Relaxed structures: amorphous Ge28Te45S17Se10

A learned potential made each cell by melting and quenching, and DFT then relaxed it at 0 K.

A cell of the glass, with its volume free (28 Ge, 17 S, 10 Se and 45 Te atoms), relaxed in r2SCAN+rVV10:
100
Lattice="14.6471 0 0 0 14.6471 0 0 0 14.6471" pbc="T T T"
Ge 1.519 6.581 0.113
Te 5.245 11.753 0.145
S 11.532 6.143 0.328
Te 0.787 14.614 0.384
Se 8.617 3.299 0.484
S 11.63 13.726 0.513
Te 6.062 9.15 0.646
S 10.247 9.706 0.64
Se 5.693 5.345 1.033
Ge 11.774 1.207 1.282
Se 0.361 4.819 1.276
Te 8.219 13.896 1.281
S 2.711 7.761 1.587
Ge 10.693 7.764 1.617
Ge 9.385 1.509 1.844
S 3.02 2.166 1.826
Te 5.898 0.549 1.993
Te 0.632 11.732 2.258
Ge 3.871 6.024 2.412
Ge 2.25 4.164 2.543
S 8.786 7.078 2.562
S 11.273 4.288 2.909
Te 2.988 13.265 2.881
Te 13.784 1.609 2.952
Se 12.517 8.16 3.065
Te 10.866 13.147 3.736
Ge 9.629 5.461 3.831
Ge 8.692 2.108 4.13
S 7.828 4.19 4.192
Te 5.988 10.866 4.162
Ge 12.244 3.054 4.544
Te 3.679 9.354 4.653
Te 14.482 10.859 4.733
Te 4.625 6.749 4.788
Te 4.777 3.367 4.957
Te 6.856 0.576 5.148
Te 1.991 3.474 5.05
Ge 11.376 8.352 5.135
S 9.746 9.849 5.265
Te 8.634 12.942 5.36
Ge 12.809 12.776 5.482
Te 2.88 13.616 5.521
S 10.301 6.432 5.752
Te 10.53 1.677 5.926
Te 14.336 0.206 6.084
Se 13.261 4.424 6.166
Te 0.775 7.424 6.179
Ge 8.128 8.382 6.212
Te 5.477 12.348 6.431
Te 13.142 8.772 7.073
Te 9.042 4.147 7.568
Te 4.877 3.244 7.878
Te 11.983 11.893 7.876
Ge 11.716 4.071 8.005
Te 7.035 10.329 8.088
Te 2.667 10.703 8.429
Te 4.316 6.828 8.549
Te 0.033 13.368 8.476
Ge 1.679 6.848 8.621
Te 9.236 8.431 8.806
Te 2.564 0.143 8.911
Ge 6.197 1.091 8.865
Te 10.38 14.037 8.851
Te 1.4 4.333 9.187
S 12.329 5.89 9.191
Ge 4.758 9.313 9.196
Te 8.018 6.049 9.432
Te 12.544 2.181 9.628
Te 8.656 2.178 9.803
Ge 13.692 4.433 10.233
Ge 3.09 12.617 10.22
Te 0.749 8.578 10.377
Se 5.418 12.873 10.696
Te 4.603 2.362 10.769
Ge 14.406 12.047 11.204
Ge 11.019 13.352 11.413
Te 4.966 8.845 11.721
Se 11.669 8.15 11.837
S 13.284 14.316 11.756
S 10.22 4.537 11.932
Te 6.366 4.104 12.033
S 1.912 12.318 12.071
Ge 13.9 7.295 12.162
Te 9.161 0.644 12.309
Te 8.503 11.122 12.285
Ge 5.878 11.193 12.314
Se 13.859 4.967 12.531
Se 2.832 5.991 12.853
Te 1.257 1.807 12.967
Ge 10.486 6.493 13.051
S 8.365 7.162 13.263
Ge 10.182 2.848 13.412
Se 13.507 11.212 13.398
Ge 4.484 4.549 13.78
Te 5.191 0.487 13.886
Ge 13.427 13.486 13.856
S 0.016 8.106 14.133
Ge 8.399 9.266 14.089
S 12.26 2.518 14.17
Ge 3.429 2.365 14.268

A cell of the glass, with its volume free (28 Ge, 17 S, 10 Se and 45 Te atoms), relaxed in r2SCAN+rVV10:
100
Lattice="14.8221 0 0 0 14.8221 0 0 0 14.8221" pbc="T T T"
Te 1.887 12.585 0.023
Ge 6.53 14.294 0.047
Te 13.115 14.572 0.317
Ge 7.85 7.441 0.452
Ge 0.859 0.059 0.622
Te 8.993 14.325 0.918
Se 6.436 5.039 0.979
S 14.487 10.45 1.124
Ge 4.702 6.744 1.184
S 4.887 0.315 1.331
S 5.844 8.611 1.255
Ge 4.019 13.056 1.403
Ge 13.004 8.909 1.668
Te 2.054 3.845 1.779
Ge 9.434 9.615 2.146
Te 1.772 9.546 2.354
S 9.083 7.504 2.517
Te 12.389 5.098 2.7
Te 14.42 7.006 2.728
S 11.485 10.288 2.683
Te 1.495 0.796 3.026
Ge 8.6 13.113 3.225
Te 3.327 6.148 3.298
Se 7.742 10.899 3.254
Te 10.038 2.258 3.361
S 3.982 12.562 3.578
Te 0.022 13.419 3.82
Ge 1.943 11.65 3.917
Te 4.262 8.904 4.07
Te 12.381 1.375 4.412
S 7.048 14.253 4.375
Te 10.813 13.102 4.608
Te 6.485 3.21 4.728
Ge 12.98 3.855 4.884
Ge 8.183 1.292 4.95
Te 8.585 5.016 5.188
Te 0.708 3.95 5.389
Te 6.938 7.178 5.662
Ge 10.282 9.115 5.736
Te 12.962 10.173 5.792
Te 12.336 7.411 6.139
Ge 3.05 9.103 6.342
Se 1.967 11.241 6.254
Se 1.468 7.338 6.692
Ge 9.744 13.742 6.907
S 8.983 1.021 7.033
Te 11.564 4.598 7.038
S 8.039 12.251 7.232
Te 2.507 1.367 7.31
S 13.477 1.594 7.77
Ge 0.476 3.045 7.849
Te 4.747 5.258 7.957
Se 9.715 8.811 8.143
Te 4.82 9.39 8.173
Te 13.813 13.169 8.174
Ge 6.653 7.324 8.36
Te 5.623 13.885 8.439
Te 13.539 10.46 8.484
Ge 13.634 4.79 8.837
Ge 8.843 10.844 8.814
Ge 11.324 13.588 8.841
Te 6.156 3.053 8.966
Ge 1.435 7.168 9.075
Se 9.422 5.517 9.625
Te 3.311 0.151 9.707
S 14.137 6.791 9.752
Ge 12.984 1.76 9.929
Te 2.254 12.249 9.859
Ge 8.627 3.216 9.996
Te 2.78 5.09 9.963
S 7.154 10.39 10.226
Se 10.495 11.852 10.222
Se 10.98 0.608 10.331
S 12.647 3.844 10.642
Te 2.407 9.156 10.601
Ge 6.268 12.429 10.557
S 14.775 0.991 11.031
Se 10.415 8.623 11.456
Ge 9.159 6.6 11.712
Te 8.294 13.644 11.665
Te 14.2 11.657 11.967
Te 4.076 12.173 12.03
Te 6.557 6.913 12.072
Te 6.372 0.643 12.547
Se 0.595 4.618 12.624
Ge 14.805 2.325 12.843
Te 0.702 9.348 12.834
Te 4.312 3.167 12.937
Te 8.489 3.167 12.982
Ge 6.341 4.685 13.4
Ge 10.896 9.386 13.647
Te 11.963 11.734 13.633
Te 10.167 5.286 13.702
S 1.738 1.329 13.805
Te 3.22 7.015 13.899
Ge 2.448 4.566 14.169
Te 12.736 2.349 14.379
S 12.112 7.838 14.703
S 8.99 9.988 14.752
Te 5.852 11.788 14.786

A cell of the glass, with its volume free (28 Ge, 17 S, 10 Se and 45 Te atoms), relaxed in r2SCAN+rVV10:
100
Lattice="14.9085 0 0 0 14.9085 0 0 0 14.9085" pbc="T T T"
S 10.596 7.441 0.354
Ge 0.749 13.845 0.408
Ge 0.96 1.46 0.725
Ge 9.129 9.08 0.748
Ge 12.316 0.321 0.917
Te 2.265 6.915 0.867
Te 13.52 2.576 0.978
Ge 7.375 6.054 1.222
Te 6.201 12.032 1.157
Te 2.925 12.659 1.312
S 13.703 13.522 1.505
Te 13.4 9.776 1.805
Te 10.266 11.092 1.922
Te 9.208 4.475 2.195
Ge 11.89 7.694 2.203
Se 7.332 8.295 2.152
Te 5.325 4.86 2.268
Se 13.541 6.006 2.252
Ge 0.238 7.837 2.264
Te 10.293 0.332 2.49
Te 2.484 1.728 2.834
Ge 3.085 7.093 3.491
Te 0.664 12.431 4.048
Ge 7.298 4.299 4.112
Te 7.223 1.609 4.161
S 1.207 8.226 4.232
Te 10.528 7.523 4.404
Ge 9.987 10.051 4.364
Ge 12.231 0.506 4.545
Ge 1.786 14.754 4.509
S 4.838 8.041 4.71
Te 12.089 3.285 4.931
S 2.938 5.242 4.909
Te 7.475 10.466 4.969
Te 14.602 4.481 5.136
Te 2.911 11.177 5.16
Te 8.259 13.045 5.203
Te 4.106 13.829 5.315
Te 5.029 1.847 5.739
Te 11.549 11.658 5.767
Te 13.584 9.817 6.001
Se 0.118 0.493 6.145
S 10.583 0.301 6.162
Ge 4.095 6.616 6.246
Ge 0.539 2.74 6.833
S 8.965 3.276 6.935
S 2.693 3.221 7.301
Te 5.979 5.161 7.287
Te 8.06 7.11 7.327
Ge 11.097 2.229 7.385
S 2.548 7.613 7.528
Te 4.704 11.299 7.714
Ge 9.446 5.038 8.15
Se 11.785 5.276 8.12
Te 8.237 13.304 8.056
Ge 12.948 9.516 8.495
Te 5.572 1.241 8.563
Ge 3.631 9.146 8.748
S 14.441 3.128 8.791
Te 10.376 8.913 8.758
Te 7.292 10.924 8.874
Ge 3.13 1.945 9.093
Se 1.791 14.896 9.314
S 13.93 7.781 9.567
S 12.865 0.074 9.659
Ge 11.858 6.996 9.735
Se 1.696 10.236 9.689
Te 13.444 11.682 9.831
Ge 14.769 1.231 9.927
S 8.647 4.818 10.255
Te 10.806 12.275 10.343
Te 5.224 7.992 10.431
Te 9.105 0.839 10.619
S 2.749 3.34 10.815
Ge 11.585 1.078 11.227
Se 12.314 3.309 11.477
Te 5.901 3.07 11.579
Ge 10.323 4.566 11.69
Te 2.837 7.005 11.808
Ge 2.217 9.504 11.906
Se 11.428 6.629 12.045
S 0.005 1.594 12.121
Ge 2.256 1.772 12.411
Te 4.465 10.895 12.359
Ge 8.113 2.161 12.684
Te 4.338 0.103 12.785
Se 0.827 12.994 13.038
Te 10.585 12.229 13.103
Te 12.372 14.356 13.257
Te 0.272 6.977 13.548
Te 0.197 9.762 13.505
S 9.405 3.782 13.573
Te 6.829 6.525 13.593
Se 8.138 9.581 13.574
Ge 3.167 12.827 13.609
Te 6.928 13.259 13.712
Te 5.055 4.424 13.832
S 2.119 2.947 14.365
Te 8.086 0.656 14.834
Ge 5.842 9.543 14.756

A cell of the glass, with its volume free (28 Ge, 17 S, 10 Se and 45 Te atoms), relaxed in r2SCAN+rVV10:
100
Lattice="14.7279 0 0 0 14.7279 0 0 0 14.7279" pbc="T T T"
S 3.215 11.648 0.034
Te 2.77 6.407 0.147
Te 13.89 4.034 0.326
Te 1.559 0.647 0.453
S 10.559 6.72 0.676
Se 12.099 14.696 0.945
Ge 1.24 11.455 1.067
Te 6.683 12.946 1.299
Ge 8.96 5.33 1.456
S 5.633 9.291 1.575
Te 5.319 0.671 1.667
Ge 12.055 5.334 1.656
Ge 4.7 11.289 1.681
Te 11.883 10.633 1.914
Te 3.618 3.504 2.155
Se 1.08 9.356 2.201
Se 10.447 3.74 2.454
Ge 4.528 7.473 2.532
Ge 12.772 13.031 2.526
Te 0.646 13.231 2.855
Te 8.978 11.426 2.987
S 12.948 6.594 3.289
Te 7.332 6.143 3.365
Te 7.16 1.78 3.589
Ge 5.769 4.005 3.621
S 3.639 11.823 3.589
Te 13.407 2.511 3.977
Ge 2.421 9.974 4.073
Te 2.925 1.859 4.308
S 1.356 5.637 4.416
Ge 13.947 5.004 4.515
Te 10.611 9.707 4.473
S 3.688 8.247 4.577
Te 6.823 11.167 4.934
Te 12.175 13.675 4.932
Ge 13.074 11.098 5.416
Ge 2.534 4.103 5.599
Se 4.8 4.889 5.685
Te 9.325 3.434 5.782
Ge 11.962 3.025 6.103
Te 4.938 13.52 6.092
Te 1.271 10.728 6.35
Te 6.671 7.662 6.458
Se 12.98 5.136 6.709
Te 8.501 9.848 6.69
Te 0.01 8.244 6.949
Te 9.177 14.099 6.972
Te 0.821 14.063 7.097
Te 3.187 0.599 7.485
S 12.553 11.427 7.696
Ge 8.824 1.817 7.774
Ge 6.739 14.084 7.85
Te 1.52 4.177 8.039
Te 12.49 1.433 8.101
Te 7.319 5.723 8.247
Se 6.512 1.67 8.416
Te 3.086 7.419 8.486
Te 10.766 7.944 8.46
Ge 12.938 9.387 8.521
Te 4.393 9.803 8.651
S 6.032 12.473 9.272
Te 10.574 2.785 9.508
Ge 4.971 5.942 9.492
Se 9.835 11.756 9.488
Te 0.414 12.51 9.514
Te 3.714 3.625 9.624
S 7.509 8.942 10.14
Ge 9.659 9.537 10.234
S 13.516 9.646 10.706
Ge 3.604 10.668 10.995
Te 2.585 13.088 11.025
S 9.303 0.038 11.059
Te 0.968 1.372 11.074
Te 12.483 5.738 11.244
Se 7.228 3.129 11.339
Te 0.466 5.753 11.309
S 9.231 6.056 11.479
Ge 6.533 12.564 11.458
Ge 8.99 12.6 11.536
Ge 7.59 7.572 11.899
S 2.302 9.142 11.988
Te 13.204 0.833 12.062
Te 5.302 6.359 12.106
Ge 12.448 8.201 12.147
Ge 7.74 1.014 12.328
S 5.433 10.862 12.388
Se 5.694 14.589 12.419
Ge 10.311 9.415 12.608
Ge 8.598 4.374 12.83
Te 2.032 2.649 13.253
Te 10.468 2.737 13.531
Ge 3.898 8.541 13.515
Te 10.547 11.86 13.469
Se 8.335 8.758 13.796
Te 14.296 11.763 13.839
Ge 0.4 6.052 13.903
Ge 14.012 14.37 14.243
Te 13.816 8.268 14.342
S 8.626 1.395 14.358
S 7.39 4.949 14.628

A cell of the glass, with its volume free (28 Ge, 17 S, 10 Se and 45 Te atoms), relaxed in r2SCAN+rVV10:
100
Lattice="14.7383 0 0 0 14.7383 0 0 0 14.7383" pbc="T T T"
S 9.368 0.126 0.52
Te 5.026 14.11 0.591
Te 8.711 6.542 0.699
S 10.85 11.398 0.719
S 13.003 14.435 0.697
Te 0.025 3.067 0.832
Te 2.698 3.741 0.93
Te 4.175 8.11 0.934
Ge 12.953 12.183 0.892
S 0.334 8.222 1.071
Te 9.001 3.829 1.424
Te 1.793 11.463 1.375
Ge 13.529 6.669 1.595
Ge 9.565 12.96 1.722
Te 5.919 1.574 1.991
Te 7.256 11.958 2.22
Ge 3.364 6.017 2.331
Te 11.215 7.667 2.395
Te 11.246 3.619 3.027
Te 14.135 11.303 2.987
Se 5.63 5.575 3.15
Te 1.901 14.725 3.156
Te 3.493 11.421 3.589
Te 14.604 5.508 3.705
Te 4.676 8.897 3.728
Ge 4.084 1.277 3.83
Te 11.043 10.714 4.004
Te 10.665 13.515 4.06
Te 2.138 7.263 4.284
Ge 11.14 5.898 4.384
Ge 7.683 13.562 4.473
Te 14.398 2.498 4.886
S 3.394 3.121 4.97
S 8.988 6.255 5
S 7.058 2.823 5.068
Ge 5.315 4.248 5.069
Te 4.895 14.237 5.613
Te 13.845 8.788 5.732
Te 1.032 0.188 5.753
S 7.654 11.708 6.009
Ge 13.081 6.09 6.117
Ge 6.465 1.309 6.612
Ge 11.694 10.163 6.575
Te 12.48 3.018 6.757
S 5.412 5.638 6.838
Te 12.939 12.586 6.985
Se 8.644 0.391 7.071
Ge 9.18 6.237 7.215
Te 4.037 10.544 7.236
Te 0.937 11.929 7.338
Ge 7.852 12.987 7.779
S 11.237 6.639 8.03
Se 7.993 8.086 7.986
Ge 0.321 9.437 7.987
Se 8.683 4.081 8.147
Te 2.701 8.315 8.16
Ge 6.351 4.344 8.415
Se 5.365 2.2 8.497
Se 1.162 2.14 8.64
Se 0.218 5.923 8.637
Ge 14.109 3.705 8.729
Ge 10.459 8.787 8.738
S 6.023 13.467 9.017
S 11.808 0.446 9.394
Te 9.643 11.93 9.435
Ge 4.949 11.527 9.477
Ge 12.378 12.951 9.717
Te 13.33 9.243 9.968
S 6.406 10.078 10.335
Se 5.696 5.323 10.466
Te 8.678 1.221 10.558
S 12.846 3.604 10.602
Ge 13.877 6.681 10.844
Ge 1.479 2.041 10.996
Te 8.606 7.872 11.088
Te 2.996 11.967 11.114
Ge 12.686 1.448 11.189
Ge 9.06 13.561 11.429
Te 3.885 1.218 11.537
Te 9.72 5.471 11.615
Se 14.688 0.386 11.869
S 1.33 4.053 11.944
Te 1.252 8.251 11.868
Ge 7.327 4.518 12.066
Ge 6.68 10.874 12.433
Se 11.138 12.991 12.495
S 7.187 13.071 12.538
Te 7.218 2.038 12.765
Ge 3.45 4.133 12.871
Te 3.527 6.966 12.943
S 11.473 1.966 13.044
Te 11.938 7.943 13.325
Te 4.254 11.043 13.422
Te 8.534 9.466 13.549
Te 14.362 11.477 13.552
Ge 14.244 8.856 13.827
Te 2.804 0.383 13.988
Ge 11.26 0.02 14.081
Te 13.389 5.133 14.248
Te 6.358 5.545 14.224

A cell of the glass, with its volume free (28 Ge, 17 S, 10 Se and 45 Te atoms), relaxed in r2SCAN+rVV10:
100
Lattice="14.7865 0 0 0 14.7865 0 0 0 14.7865" pbc="T T T"
Te 5.743 13.858 0.113
Te 9.265 6.477 0.305
Te 6.471 9.701 0.353
S 9.735 12.413 0.504
Te 10.638 3.069 0.703
Te 1.734 6.486 0.695
Te 1.7 9.267 0.675
Te 1.742 12.78 0.942
Ge 10.745 8.53 1.111
S 12.889 7.892 1.311
Ge 6.324 2.429 1.598
Te 3.742 2.831 1.656
Te 4.324 12.132 1.72
Te 6.29 7.494 2.015
Ge 10.22 10.837 2.03
Te 7.273 0.073 2.14
Te 14.779 3.287 2.14
Te 11.235 1.587 3.027
Te 7.59 4.162 3.097
Te 12.488 11.362 3.219
Te 3.857 8.556 3.432
Te 14.358 5.628 3.71
Se 10.541 7.672 3.669
Te 8.187 11.005 3.683
Ge 8.185 8.389 3.887
Ge 0.8 1.901 4.188
Ge 3.272 2.306 4.197
Te 0.623 14.091 4.243
Ge 9.364 2.75 4.401
Te 1.058 10.042 4.465
S 4.371 0.385 4.653
Te 10.021 13.822 4.658
Ge 11.831 9.456 4.825
Te 3.867 4.642 5.195
S 10.403 4.432 5.492
Te 5.337 9.402 5.638
Te 14.035 8.391 5.789
Ge 2.725 14.21 5.829
S 14.251 2.378 5.943
Te 8.214 1.072 6.025
Te 7.095 7.325 5.998
Ge 14.643 4.581 6.063
S 3.55 12.172 6.31
Ge 9.814 12.201 6.679
Se 10.565 9.908 6.773
Ge 1.672 11.012 6.832
Se 7.186 3.488 7.028
S 7.58 12.111 7.102
Te 2.125 4.99 7.279
Ge 9.373 4.129 7.476
S 14.785 12.371 7.453
Te 13.042 5.81 7.737
Te 2.327 0.881 7.969
Se 4.695 1.792 7.979
Te 1.966 8.998 8.385
S 10.855 13.311 8.354
Te 10.64 2.214 8.7
Te 9.39 6.435 8.735
S 5.863 9.636 9.107
Ge 7.479 11.219 9.13
Ge 12.314 3.976 9.469
Te 4.772 5.452 9.546
Ge 14.675 12.059 9.704
S 9.361 10.188 9.813
Se 4.382 13.327 9.923
Ge 10.915 11.81 9.972
Ge 5.213 0.789 10.105
Se 12.858 10.521 10.174
S 14.421 14.138 10.423
Te 14.371 2.836 10.484
Te 7.046 4.113 10.646
Te 1.846 10.685 10.691
Ge 6.525 12.744 10.735
Te 7.659 0.264 10.905
Te 10.973 5.759 11.029
Ge 5.851 9.309 11.322
S 1.72 5.468 11.486
Se 7.402 7.533 11.663
Ge 3.821 6.229 11.813
Se 10.502 13.254 11.844
Te 3.729 1.848 11.959
Se 3.803 8.588 12.274
Se 14.214 8.148 12.492
S 6.277 11.225 12.465
Te 9.411 4.131 12.604
Ge 5.582 3.482 12.722
Ge 14.765 14.088 12.763
Ge 13.798 2.791 13.027
Te 2.403 12.845 12.975
Te 10.683 9.241 13.079
Ge 0.48 6.163 13.227
Ge 11.023 11.756 13.589
Te 11.719 1.316 13.68
S 13.425 4.898 13.705
S 4.715 5.313 13.666
Ge 8.229 8.398 13.673
Te 1.048 1.601 14.007
Te 13.568 11.77 14.146
S 7.016 2.56 14.193
Ge 14.004 9.195 14.635
